Relaxed structures from a DFT study of an O vacancy near the interface of orthorhombic Hf0.5Zr0.5O2(100) on amorphous SiO2

They can include metastable forms and reference structures, such as a clean host or a free molecule. Learned potentials proposed many of the starting structures, and made any amorphous part.

A periodic cell (Hf25O173Si37Zr25, charge +2), relaxed in HSE06:
260
Lattice="11.3069 0 0 0.0483 11.343 0 0 0 25.8547" pbc="T T T"
O 11.195 10.227 0.032
O 2.877 5.963 0.148
O 6.753 1.009 0.205
O 4.962 7.612 0.212
O 9.311 1.834 0.298
O 0.344 6.715 0.312
O 7.274 8.792 0.259
O 2.449 10.876 0.37
O 4.883 4.055 0.482
Zr 2.443 1.779 0.945
Hf 1.095 4.913 0.942
Zr 9.131 4.053 0.956
Hf 3.552 9.237 1.026
Zr 11.303 8.544 1.149
Zr 4.653 5.813 1.26
Zr 6.849 10.627 1.282
Hf 10.479 0.552 1.431
Hf 5.939 2.715 1.408
Hf 8.236 7.32 1.381
O 4.264 1.535 1.814
O 8.807 10.684 1.758
O 10.93 3.632 1.858
O 6.597 6.114 1.88
O 1.857 8.4 1.893
O 5.362 10.042 2.442
O 0.953 1.021 2.453
O 2.048 3.336 2.481
O 7.73 3.257 2.48
O 9.933 7.853 2.528
O 8.909 5.539 2.584
O 4.171 7.861 2.627
O 3.287 5.506 2.678
O 11.049 10.158 2.658
O 6.515 0.97 2.793
O 0.746 6.055 2.935
O 7.507 8.613 2.95
O 3.056 10.67 3.033
O 5.346 3.891 3.102
O 9.821 1.553 3.152
Zr 4.623 0.451 3.612
Zr 0.293 2.778 3.609
Zr 2.447 7.246 3.579
Zr 7.077 5.035 3.659
Zr 9.27 9.611 3.664
Hf 5.654 8.528 3.944
Hf 1.294 10.784 3.926
Hf 3.47 3.988 4.032
Hf 10.326 6.224 3.987
Hf 7.981 1.75 4.06
O 3.516 1.893 4.523
O 5.851 6.468 4.472
O 1.305 8.702 4.497
O 10.379 4.165 4.556
O 8.178 11.05 4.557
O 0.548 1.175 4.996
O 9.605 8.012 5.019
O 7.355 3.49 5.138
O 2.789 5.738 5.125
O 5.071 10.291 5.054
O 8.5 5.758 5.193
O 3.976 8.02 5.248
O 10.77 10.243 5.19
O 1.705 3.46 5.275
O 6.254 1.22 5.403
O 6.988 8.774 5.622
O 0.209 6.446 5.718
O 2.435 11.014 5.748
O 4.722 4.183 5.761
O 9.228 1.958 5.899
Zr 0.125 8.523 6.242
Zr 2.32 1.708 6.298
Zr 9.154 4.045 6.301
Zr 4.615 6.281 6.26
Zr 6.877 10.789 6.284
Hf 10.418 0.439 6.422
Hf 8.164 7.378 6.536
Hf 1.428 5.082 6.64
Hf 3.663 9.618 6.588
Hf 5.9 2.804 6.709
O 6.464 6.171 7.095
O 1.961 8.49 7.118
O 8.709 10.771 7.126
O 4.143 1.708 7.221
O 10.97 3.928 7.251
O 0.604 1.241 7.618
O 9.915 7.929 7.602
O 3.208 5.626 7.706
O 5.393 10.212 7.701
O 8.815 5.659 7.797
O 4.317 7.96 7.841
O 11.072 10.183 7.771
O 7.746 3.338 7.855
O 2.078 3.382 7.963
O 6.475 1.122 8.089
O 7.521 8.54 8.209
O 0.823 6.226 8.329
O 3.025 10.848 8.358
O 5.336 3.918 8.47
Zr 6.991 5.235 8.896
Zr 2.55 7.422 8.87
Zr 9.178 9.733 8.879
Zr 4.697 0.581 9.015
Zr 0.372 3.004 9.009
Hf 10.275 6.393 9.111
Hf 1.173 10.816 9.141
Hf 5.727 8.711 9.24
Hf 3.525 4.057 9.373
O 8.855 0.354 9.588
Hf 7.694 1.992 9.552
O 1.273 8.781 9.643
O 5.758 6.632 9.661
O 10.341 4.354 9.804
O 3.542 1.982 9.999
O 0.527 1.255 10.096
O 9.709 8.126 10.14
O 2.776 5.838 10.268
O 8.457 6.016 10.329
O 10.767 10.32 10.364
O 5.174 10.412 10.386
O 3.921 8.194 10.485
O 1.644 3.577 10.616
O 7.237 3.817 10.555
O 7.413 9.263 10.589
O 6.194 1.413 10.733
O 0.038 6.56 10.99
O 9.172 2.355 11.12
O 4.67 4.345 11.116
O 2.265 10.926 11.107
Zr 4.462 6.453 11.446
Zr 0.147 8.66 11.429
Hf 10.071 0.529 11.521
Zr 2.182 1.586 11.536
Zr 9.065 4.371 11.491
Hf 8.303 7.673 11.643
Hf 1.277 5.33 11.89
Zr 6.658 10.776 11.962
O 6.431 6.704 12.062
Hf 5.897 3.117 12.266
O 1.847 8.267 12.256
Hf 3.316 9.571 12.323
O 8.43 11.34 12.347
O 10.881 4.092 12.508
O 0.307 1.592 12.573
O 9.824 8.316 12.808
O 3.05 5.915 12.867
O 8.794 5.979 12.913
O 10.887 10.463 12.916
O 3.451 1.152 12.995
O 4.588 7.92 13.117
O 7.13 8.842 13.107
O 6.055 1.326 13.261
O 1.883 3.415 13.296
O 7.358 4.069 13.303
O 5.037 10.493 13.265
Si 0.279 2.962 13.412
Si 6.137 7.618 13.425
O 4.517 3.535 13.671
O 0.815 5.981 13.753
Si 4.714 0.644 13.893
Si 10.274 9.4 13.978
Si 7.835 5.433 14.123
O 2.58 9.992 14.116
Si 2.279 6.253 14.339
Si 3.127 3.636 14.451
O 6.668 6.544 14.531
O 0.242 8.794 14.741
O 10.973 2.749 14.83
O 9.114 9.634 15.083
O 2.861 5.026 15.216
O 2.52 7.594 15.166
Si 1.793 9.048 15.151
O 4.648 0.778 15.502
O 2.789 2.477 15.522
O 8.661 5.166 15.466
O 0.288 0.381 15.96
Si 10.986 1.851 16.177
Si 4.002 1.95 16.454
O 9.515 7.453 16.479
O 9.435 1.683 16.57
O 4.973 3.252 16.602
Si 9.153 9.027 16.617
O 1.699 9.647 16.659
Si 9.383 5.872 16.752
O 10.766 5.093 17.055
Si 0.479 10.596 17.139
O 0.489 2.709 17.271
O 7.429 3.135 17.353
O 7.724 9.198 17.403
O 10.373 9.804 17.35
Si 5.98 3.647 17.808
O 3.571 1.493 17.94
Si 8.654 2.245 17.866
Si 11.053 3.879 18.108
O 8.577 5.633 18.106
O 6.045 5.221 18.198
O 0.751 0.052 18.503
O 8.093 0.994 18.694
O 9.703 3.173 18.691
Si 7.036 8.961 18.889
Si 7.302 5.867 19.035
O 5.508 2.79 19.089
O 5.423 9.073 19.176
O 0.676 4.355 19.307
O 7.306 7.439 19.315
Si 4.205 1.889 19.398
O 1.285 6.91 19.684
O 7.744 10.016 19.88
Si 8.434 0.097 19.987
O 0.563 9.386 20.027
Si 0.293 10.959 19.978
O 4.674 0.553 20.142
O 10.046 11.228 20.13
O 7.446 5.095 20.438
Si 1.166 5.445 20.36
O 3.067 8.736 20.449
O 3.266 2.674 20.467
Si 1.531 8.245 20.568
Si 4.673 8.804 20.61
O 2.622 5.113 20.945
O 0.984 0.426 21.144
O 7.976 0.914 21.276
O 5.067 4.375 21.268
O 5.184 7.452 21.35
Si 3.553 3.93 21.477
O 0.171 5.517 21.64
Si 4.682 0.168 21.717
Si 6.581 4.631 21.718
O 5.073 9.947 21.691
O 1.012 7.949 22.083
O 7.223 3.274 22.288
O 3.26 0.4 22.391
Si 7.224 1.677 22.438
O 5.733 1.073 22.545
Si 1.689 0.626 22.563
Si 0.435 6.61 22.807
O 6.511 5.788 22.852
Si 5.467 7.026 22.883
O 3.343 3.683 23.072
O 1.392 2.093 23.181
O 4.098 6.673 23.658
O 10.392 6.702 23.685
O 6.17 8.229 23.738
O 1.229 10.886 23.672
O 8.062 1.389 23.802
O 1.608 6.21 23.835
Si 2.505 2.812 24.144
Si 2.824 6.905 24.649
O 3.317 1.7 24.98
O 2.655 8.427 25.18
Si 5.897 8.648 25.246
Si 7.926 1.857 25.307
Si 10.195 6.374 25.266
Si 1.143 11.062 25.253
O 1.877 3.523 25.52
O 10.69 4.729 25.546
O 7.437 3.35 25.706
O 5.225 10.063 25.67
O 0.602 1.179 25.8
O 8.654 5.823 25.828
O 9.687 7.919 25.852

A periodic cell (Hf25O173Si37Zr25, charge +1, net moment 1 μB), relaxed in HSE06:
260
Lattice="11.3069 0 0 0.0483 11.343 0 0 0 25.8547" pbc="T T T"
O 9.688 7.963 0.008
O 11.198 10.25 0.046
O 6.745 1.053 0.194
O 2.881 5.99 0.163
O 4.96 7.638 0.232
O 9.31 1.874 0.294
O 0.344 6.758 0.318
O 7.271 8.831 0.26
O 4.896 4.112 0.441
O 2.451 10.909 0.373
Zr 2.427 1.817 0.948
Hf 1.094 4.95 0.94
Zr 9.118 4.103 0.957
Hf 3.558 9.277 1.043
Zr 11.297 8.578 1.18
Zr 4.652 5.836 1.29
Zr 6.838 10.672 1.278
Hf 10.469 0.59 1.434
Hf 5.925 2.766 1.387
Hf 8.231 7.373 1.396
O 4.254 1.594 1.798
O 10.915 3.689 1.849
O 8.794 10.731 1.759
O 6.593 6.18 1.884
O 1.858 8.447 1.892
O 0.94 1.072 2.448
O 5.337 10.083 2.418
O 7.705 3.31 2.459
O 2.027 3.392 2.452
O 9.915 7.907 2.548
O 8.892 5.592 2.594
O 3.241 5.566 2.674
O 4.161 7.909 2.653
O 11.034 10.209 2.677
O 6.497 1.011 2.775
O 0.721 6.122 2.939
O 5.314 3.999 3.046
O 7.494 8.675 2.959
O 3.037 10.727 3.025
O 9.804 1.61 3.127
Zr 4.607 0.502 3.615
Zr 0.269 2.837 3.606
Zr 2.429 7.301 3.599
Zr 7.064 5.098 3.665
Zr 9.261 9.669 3.694
Hf 1.28 10.847 3.944
Hf 7.965 1.804 4.043
Hf 3.443 4.056 4.028
Hf 10.311 6.276 4.007
Hf 5.651 8.583 3.958
O 3.51 1.968 4.485
O 10.358 4.224 4.541
O 5.851 6.532 4.485
O 1.282 8.768 4.502
O 8.159 11.103 4.566
O 0.531 1.246 4.992
O 9.584 8.072 5.04
O 5.071 10.339 5.032
O 7.325 3.546 5.1
O 2.766 5.8 5.129
O 1.687 3.528 5.249
O 8.487 5.812 5.226
O 10.745 10.322 5.23
O 3.966 8.069 5.262
O 6.225 1.279 5.371
O 4.708 4.26 5.728
O 0.194 6.511 5.717
O 6.99 8.835 5.657
O 2.453 11.078 5.72
O 9.208 2.025 5.824
Zr 2.297 1.78 6.287
Zr 9.132 4.082 6.321
Zr 4.586 6.338 6.28
Zr 0.102 8.583 6.255
Zr 6.865 10.872 6.3
Hf 10.402 0.549 6.473
Hf 8.134 7.425 6.573
Hf 3.65 9.669 6.592
Hf 5.875 2.875 6.678
Hf 1.388 5.13 6.66
O 6.435 6.253 7.121
O 1.934 8.555 7.127
O 4.127 1.773 7.179
O 10.954 3.988 7.213
O 8.694 10.931 7.202
O 0.69 1.225 7.586
O 9.891 7.975 7.628
O 5.38 10.255 7.649
O 3.163 5.672 7.702
O 7.676 3.407 7.784
O 8.777 5.709 7.842
O 11.046 10.226 7.789
O 2.021 3.409 7.945
O 4.275 8.001 7.868
O 6.481 1.176 8.019
O 0.769 6.288 8.333
O 7.522 8.637 8.29
O 3.027 10.884 8.334
O 5.278 3.975 8.435
Zr 4.69 0.651 8.945
Zr 6.951 5.258 8.92
Zr 2.509 7.453 8.883
Zr 9.227 9.766 8.867
Zr 0.254 2.973 8.99
Hf 1.194 10.847 9.14
Hf 10.222 6.449 9.173
Hf 5.707 8.742 9.28
Hf 7.802 1.982 9.439
Hf 3.457 4.074 9.36
O 1.221 8.805 9.643
O 5.721 6.649 9.686
O 10.323 4.403 9.826
O 8.324 0.026 9.943
O 3.529 1.999 9.994
O 0.599 1.254 10.085
O 9.608 8.19 10.215
O 5.168 10.508 10.242
O 2.74 5.86 10.26
O 10.721 10.403 10.344
O 8.424 6.011 10.393
O 7.274 3.768 10.468
O 3.902 8.237 10.536
O 1.61 3.581 10.625
O 6.2 1.499 10.669
O 7.055 9.027 10.907
O 11.321 6.595 11.005
O 9.194 2.276 11.058
O 4.656 4.346 11.067
O 2.261 10.891 11.103
Zr 0.124 8.701 11.441
Zr 2.167 1.577 11.518
Zr 9.047 4.334 11.495
Zr 4.455 6.45 11.453
Hf 9.982 0.461 11.625
Zr 6.718 10.984 11.718
Hf 8.239 7.606 11.82
Hf 1.233 5.315 11.867
O 6.385 6.446 12.149
Hf 5.891 3.113 12.178
O 1.819 8.28 12.269
Hf 3.343 9.54 12.311
O 10.861 4.038 12.514
O 0.265 1.534 12.578
O 8.439 11.226 12.57
O 3.008 5.867 12.842
O 9.885 8.233 12.869
O 10.934 10.38 12.917
O 3.451 1.044 12.966
O 8.777 5.864 12.983
O 5.151 10.448 13.087
O 6.056 1.32 13.16
O 4.617 7.808 13.166
O 1.879 3.325 13.279
O 7.45 3.875 13.255
Si 0.269 2.909 13.41
O 7.279 8.384 13.482
O 4.511 3.481 13.605
Si 6.112 7.32 13.557
Si 4.763 0.556 13.799
O 0.796 5.911 13.766
Si 10.323 9.33 14.012
Si 7.821 5.228 14.156
O 2.698 9.91 14.161
Si 2.268 6.177 14.33
Si 3.137 3.558 14.41
O 6.507 6.119 14.609
O 0.306 8.777 14.789
O 11.007 2.693 14.851
O 9.193 9.627 15.125
O 2.861 4.938 15.188
O 2.531 7.5 15.186
Si 1.868 8.983 15.176
O 4.722 0.7 15.419
O 2.841 2.392 15.49
O 8.696 5.038 15.488
O 0.338 0.319 15.978
Si 11.034 1.79 16.192
Si 4.076 1.86 16.387
O 5.039 3.17 16.548
O 9.518 7.387 16.455
O 9.485 1.603 16.595
Si 9.205 8.973 16.628
Si 9.405 5.805 16.741
O 1.776 9.593 16.687
O 10.797 5.045 17.064
Si 0.536 10.525 17.148
O 0.524 2.661 17.291
O 7.476 3.081 17.336
O 7.781 9.165 17.425
O 10.444 9.711 17.382
Si 6.019 3.592 17.766
O 3.648 1.415 17.886
Si 8.687 2.185 17.869
Si 11.075 3.832 18.116
O 8.612 5.592 18.111
O 6.078 5.167 18.159
O 0.794 0.006 18.507
O 8.095 0.952 18.705
O 9.727 3.118 18.697
Si 7.07 8.926 18.895
Si 7.319 5.822 19.013
O 5.536 2.754 19.056
O 5.457 9.063 19.185
O 0.668 4.326 19.333
O 7.303 7.393 19.298
Si 4.233 1.852 19.354
O 1.281 6.889 19.688
O 7.782 9.966 19.904
Si 8.452 0.06 19.998
O 0.572 9.364 20.049
Si 0.315 10.938 19.979
O 4.69 0.534 20.139
O 10.069 11.219 20.12
O 3.281 2.658 20.403
O 7.452 5.067 20.427
Si 1.165 5.427 20.37
O 3.086 8.708 20.423
Si 1.55 8.223 20.568
Si 4.69 8.79 20.61
O 2.631 5.092 20.925
O 0.995 0.414 21.146
O 5.074 4.348 21.238
O 7.993 0.874 21.289
Si 3.56 3.899 21.439
O 5.2 7.445 21.359
Si 4.684 0.161 21.717
Si 6.582 4.61 21.704
O 0.188 5.511 21.664
O 5.061 9.936 21.698
O 1.053 7.936 22.089
O 7.228 3.252 22.268
O 3.264 0.414 22.386
Si 7.236 1.658 22.438
O 5.745 1.054 22.543
Si 1.691 0.63 22.567
O 6.506 5.764 22.842
Si 0.453 6.613 22.825
Si 5.475 7.014 22.895
O 3.346 3.658 23.034
O 1.382 2.101 23.17
O 4.104 6.672 23.666
O 10.405 6.744 23.689
O 1.234 10.896 23.681
O 8.073 1.396 23.805
O 6.183 8.211 23.753
O 1.619 6.215 23.857
Si 2.496 2.827 24.133
Si 2.835 6.927 24.665
O 3.305 1.724 24.977
O 2.673 8.453 25.176
Si 7.928 1.893 25.303
Si 10.196 6.421 25.274
Si 5.894 8.665 25.254
Si 1.143 11.084 25.263
O 1.867 3.558 25.498
O 10.683 4.776 25.54
O 5.223 10.087 25.65
O 7.441 3.39 25.68
O 0.594 1.204 25.792
O 8.65 5.875 25.834

A periodic cell (Hf25O173Si37Zr25), relaxed in HSE06:
260
Lattice="11.3069 0 0 0.0483 11.343 0 0 0 25.8547" pbc="T T T"
O 9.691 7.97 0.021
O 11.202 10.244 0.054
O 6.744 1.056 0.186
O 2.886 5.992 0.161
O 4.961 7.638 0.241
O 9.312 1.879 0.289
O 0.352 6.773 0.321
O 7.272 8.838 0.262
O 4.902 4.128 0.418
O 2.452 10.913 0.38
Zr 2.413 1.824 0.961
Zr 9.116 4.114 0.963
Hf 1.099 4.966 0.963
Hf 3.56 9.286 1.064
Zr 11.292 8.582 1.206
Zr 4.651 5.835 1.307
Zr 6.835 10.679 1.289
Hf 10.461 0.594 1.444
Hf 5.914 2.776 1.376
Hf 8.227 7.383 1.409
O 4.242 1.61 1.793
O 10.911 3.701 1.849
O 8.791 10.739 1.756
O 6.592 6.193 1.885
O 1.859 8.45 1.89
O 7.69 3.318 2.444
O 2.017 3.397 2.447
O 5.32 10.085 2.413
O 0.931 1.082 2.458
O 8.886 5.599 2.598
O 9.905 7.916 2.565
O 3.203 5.576 2.659
O 4.153 7.91 2.665
O 11.028 10.22 2.69
O 6.476 1.018 2.756
O 0.704 6.137 2.939
O 5.296 4.036 3.015
O 7.486 8.688 2.959
O 3.019 10.741 3.031
O 9.792 1.621 3.115
Zr 4.593 0.509 3.622
Zr 0.257 2.846 3.62
Zr 2.419 7.317 3.617
Zr 7.064 5.107 3.673
Zr 9.264 9.682 3.721
Hf 7.947 1.808 4.029
Hf 3.431 4.072 4.024
Hf 10.301 6.279 4.031
Hf 5.649 8.588 3.967
Hf 1.262 10.872 3.977
O 3.511 1.989 4.474
O 10.348 4.226 4.537
O 5.843 6.536 4.481
O 1.271 8.791 4.504
O 8.117 11.101 4.535
O 0.517 1.274 5.018
O 5.066 10.344 5.03
O 7.305 3.549 5.074
O 2.765 5.814 5.122
O 9.574 8.082 5.053
O 1.684 3.549 5.235
O 8.483 5.81 5.24
O 6.201 1.287 5.347
O 3.959 8.079 5.268
O 10.727 10.354 5.256
O 4.695 4.27 5.714
O 0.202 6.532 5.711
O 6.976 8.827 5.662
O 2.468 11.096 5.718
O 9.176 2.014 5.78
Zr 2.296 1.806 6.293
Zr 9.125 4.045 6.346
Zr 4.58 6.349 6.286
Zr 0.086 8.614 6.266
Zr 6.855 10.883 6.291
Hf 10.373 0.606 6.565
Hf 8.126 7.424 6.588
Hf 3.647 9.686 6.609
Hf 5.853 2.88 6.667
Hf 1.383 5.142 6.664
O 6.425 6.256 7.119
O 1.929 8.57 7.129
O 4.131 1.76 7.183
O 10.969 4.005 7.179
O 8.682 10.871 7.17
O 0.763 1.186 7.592
O 9.891 7.969 7.633
O 5.394 10.255 7.65
O 7.621 3.432 7.741
O 3.153 5.681 7.697
O 11.048 10.219 7.805
O 2.007 3.406 7.93
O 8.768 5.7 7.854
O 4.272 8.004 7.872
O 6.513 1.174 7.989
O 0.763 6.299 8.333
O 7.523 8.614 8.309
O 5.244 3.982 8.42
O 3.051 10.864 8.355
Zr 0.168 2.919 8.948
Zr 6.934 5.245 8.918
Zr 2.504 7.457 8.882
Zr 9.232 9.778 8.872
Zr 4.732 0.661 8.955
Hf 1.208 10.853 9.143
Hf 10.212 6.449 9.176
Hf 5.712 8.736 9.283
Hf 7.919 1.97 9.353
Hf 3.423 4.062 9.354
O 5.712 6.646 9.685
O 1.224 8.802 9.651
O 10.316 4.4 9.822
O 3.539 1.994 9.993
O 8.323 11.332 9.953
O 0.62 1.245 10.1
O 9.607 8.191 10.221
O 5.172 10.501 10.238
O 2.735 5.858 10.256
O 7.303 3.742 10.419
O 8.415 6.01 10.4
O 10.724 10.399 10.351
O 3.9 8.234 10.546
O 6.205 1.492 10.64
O 1.623 3.572 10.648
O 7.037 9.008 10.929
O 4.67 4.344 11.048
O 11.32 6.588 11.006
O 9.19 2.26 11.086
O 2.27 10.883 11.11
Zr 4.458 6.441 11.447
Zr 0.128 8.695 11.439
Zr 2.173 1.586 11.51
Zr 9.048 4.322 11.485
Hf 9.996 0.458 11.631
Zr 6.738 11.006 11.684
Hf 8.237 7.601 11.824
Hf 1.234 5.299 11.854
Hf 5.904 3.088 12.118
O 6.388 6.429 12.148
O 1.819 8.28 12.283
Hf 3.35 9.539 12.303
O 10.861 4.028 12.516
O 0.269 1.524 12.594
O 8.458 11.2 12.57
O 3.006 5.856 12.831
O 9.89 8.226 12.874
O 10.953 10.372 12.926
O 3.457 1.035 12.966
O 8.782 5.851 12.984
O 6.072 1.311 13.142
O 5.16 10.44 13.073
O 7.454 3.857 13.226
O 4.62 7.786 13.174
O 1.884 3.314 13.283
Si 0.274 2.904 13.411
O 7.29 8.344 13.513
O 4.524 3.46 13.575
Si 6.112 7.293 13.56
Si 4.778 0.548 13.779
O 0.801 5.888 13.771
Si 10.331 9.325 14.009
Si 7.817 5.204 14.138
O 2.709 9.899 14.169
Si 2.275 6.163 14.32
Si 3.158 3.548 14.388
O 6.497 6.079 14.605
O 0.304 8.773 14.806
O 11.02 2.696 14.86
O 9.2 9.627 15.127
O 2.891 4.929 15.173
O 2.527 7.483 15.19
Si 1.873 8.97 15.172
O 4.743 0.697 15.406
O 2.858 2.391 15.483
O 8.69 5.021 15.48
O 0.347 0.316 15.984
Si 11.047 1.789 16.194
Si 4.093 1.852 16.37
O 5.056 3.162 16.542
O 9.514 7.378 16.453
O 9.498 1.601 16.602
Si 9.211 8.966 16.622
Si 9.399 5.793 16.727
O 1.782 9.582 16.69
O 10.792 5.037 17.06
Si 0.543 10.515 17.147
O 0.531 2.658 17.302
O 7.486 3.078 17.345
O 7.788 9.164 17.426
O 10.449 9.702 17.386
Si 6.026 3.587 17.762
O 3.662 1.412 17.875
Si 8.697 2.181 17.872
Si 11.077 3.831 18.118
O 8.611 5.586 18.104
O 6.078 5.163 18.156
O 0.798 -0.001 18.508
O 8.103 0.946 18.707
O 9.733 3.113 18.706
Si 7.076 8.924 18.893
Si 7.321 5.818 19.006
O 5.542 2.753 19.055
O 5.464 9.065 19.188
Si 4.236 1.852 19.345
O 0.662 4.337 19.336
O 7.305 7.389 19.293
O 1.291 6.894 19.695
O 7.791 9.96 19.905
Si 8.457 0.056 20.001
Si 0.321 10.938 19.982
O 4.686 0.534 20.136
O 0.578 9.365 20.052
O 10.074 11.219 20.128
O 3.284 2.659 20.395
O 7.451 5.068 20.423
Si 1.166 5.431 20.377
O 3.094 8.713 20.429
Si 1.557 8.227 20.575
Si 4.698 8.795 20.615
O 2.631 5.088 20.926
O 0.998 0.414 21.15
O 5.074 4.345 21.241
O 7.99 0.869 21.29
Si 3.559 3.895 21.441
O 5.209 7.451 21.364
Si 4.682 0.167 21.716
Si 6.582 4.612 21.703
O 0.19 5.522 21.67
O 5.07 9.944 21.698
O 1.055 7.944 22.093
O 7.235 3.254 22.259
O 3.263 0.415 22.386
Si 7.238 1.66 22.439
O 5.742 1.067 22.536
Si 1.69 0.633 22.577
O 6.511 5.767 22.838
Si 0.457 6.623 22.836
Si 5.479 7.017 22.903
O 3.342 3.653 23.033
O 1.379 2.106 23.17
O 4.107 6.67 23.664
O 10.409 6.756 23.698
O 1.233 10.899 23.688
O 8.073 1.398 23.803
O 6.183 8.212 23.762
O 1.629 6.224 23.856
Si 2.489 2.832 24.144
Si 2.844 6.935 24.673
O 3.296 1.726 24.979
O 2.687 8.461 25.173
Si 7.929 1.897 25.304
Si 10.2 6.432 25.287
Si 5.891 8.667 25.266
Si 1.143 11.082 25.274
O 1.861 3.566 25.503
O 10.687 4.79 25.547
O 7.443 3.396 25.668
O 5.221 10.09 25.651
O 0.59 1.203 25.795
O 8.65 5.885 25.838
